Relaxed crystal structures

TaNi2Ir (I4/mmm), relaxed in r2SCAN:
{"group": "I4/mmm", "cell": {"a": 3.724, "c": 7.534}, "sites": [["Ta", "2a", 0, 0, 0], ["Ir", "2b", 0, 0, 0.5], ["Ni", "4d", 0, 0.5, 0.25]]}

TaNi2Ir (Cmcm), relaxed in r2SCAN:
{"group": "Cmcm", "cell": {"a": 5.299, "b": 9.161, "c": 4.28}, "sites": [["Ta", "4c", 0, 0.1671, 0.25], ["Ni", "8g", 0.2493, 0.422, 0.25], ["Ir", "4c", 0, 0.6615, 0.25]]}

TaNi2Os (Cmcm), relaxed in r2SCAN:
{"group": "Cmcm", "cell": {"a": 5.301, "b": 9.214, "c": 4.263}, "sites": [["Ta", "4c", 0, 0.1664, 0.25], ["Ni", "8g", 0.243, 0.4221, 0.25], ["Os", "4c", 0, 0.6612, 0.25]]}

TaNi2Os (P4/mmm), relaxed in r2SCAN:
{"group": "P4/mmm", "cell": {"a": 3.703, "c": 3.806}, "sites": [["Ta", "1a", 0, 0, 0], ["Os", "1c", 0.5, 0.5, 0], ["Ni", "2e", 0, 0.5, 0.5]]}

TaNi2Be (P63/mmc), relaxed in PBEsol:
{"group": "P6_3/mmc", "cell": {"a": 3.783, "c": 7.657}, "sites": [["Ni", "4f", "1/3", "2/3", 0.583], ["Ta", "2c", "1/3", "2/3", 0.25], ["Be", "2a", 0, 0, 0]]}

TaNi2Ru (P4/mmm), relaxed in PBEsol:
{"group": "P4/mmm", "cell": {"a": 3.671, "c": 3.775}, "sites": [["Ta", "1a", 0, 0, 0], ["Ru", "1c", 0.5, 0.5, 0], ["Ni", "2e", 0, 0.5, 0.5]]}

Ni2TaSi (P63/mmc), relaxed in PBEsol:
{"group": "P6_3/mmc", "cell": {"a": 3.883, "c": 7.723}, "sites": [["Ni", "4f", "1/3", "2/3", 0.5867], ["Ta", "2c", "1/3", "2/3", 0.25], ["Si", "2a", 0, 0, 0]]}

VNi2Be (P63/mmc), relaxed in PBEsol:
{"group": "P6_3/mmc", "cell": {"a": 3.692, "c": 7.304}, "sites": [["Ni", "4f", "1/3", "2/3", 0.5852], ["V", "2c", "1/3", "2/3", 0.25], ["Be", "2a", 0, 0, 0]]}

VNi2Be (P4/mmm), relaxed in r2SCAN:
{"group": "P4/mmm", "cell": {"a": 2.517, "c": 6.38}, "sites": [["Be", "1a", 0, 0, 0], ["V", "1b", 0, 0, 0.5], ["Ni", "2h", 0.5, 0.5, 0.2124]]}

TaCoNi2 (Cmcm), relaxed in r2SCAN:
{"group": "Cmcm", "cell": {"a": 5.082, "b": 8.989, "c": 4.173}, "sites": [["Ta", "4c", 0, 0.1715, 0.25], ["Ni", "8g", 0.2421, 0.4214, 0.25], ["Co", "4c", 0, 0.6604, 0.25]]}

TaNi2Ru (Cmcm), relaxed in PBEsol:
{"group": "Cmcm", "cell": {"a": 5.202, "b": 9.17, "c": 8.526}, "sites": [["Ta", "4a", 0, 0, 0], ["Ta", "4c", 0, 0.3364, 0.25], ["Ru", "4b", 0, 0.5, 0], ["Ru", "4c", 0, 0.8297, 0.25], ["Ni", "8d", 0.25, 0.25, 0], ["Ni", "8g", 0.2445, 0.5915, 0.25]]}

TaNi2Ru (P42/mmc), relaxed in r2SCAN:
{"group": "P4_2/mmc", "cell": {"a": 3.744, "c": 7.338}, "sites": [["Ta", "2e", 0, 0, 0.25], ["Ni", "2f", 0.5, 0.5, 0.25], ["Ru", "2c", 0, 0.5, 0], ["Ni", "2d", 0, 0.5, 0.5]]}

TaNi2Ru (Ama2), relaxed in r2SCAN:
{"group": "Ama2", "cell": {"a": 4.272, "b": 9.087, "c": 5.313}, "sites": [["Ta", "4b", 0.25, 0.163, 0], ["Ni", "4b", 0.25, 0.6623, -0.0132], ["Ru", "4b", 0.25, 0.4168, 0.2335], ["Ni", "4b", 0.25, 0.4178, 0.7536]]}
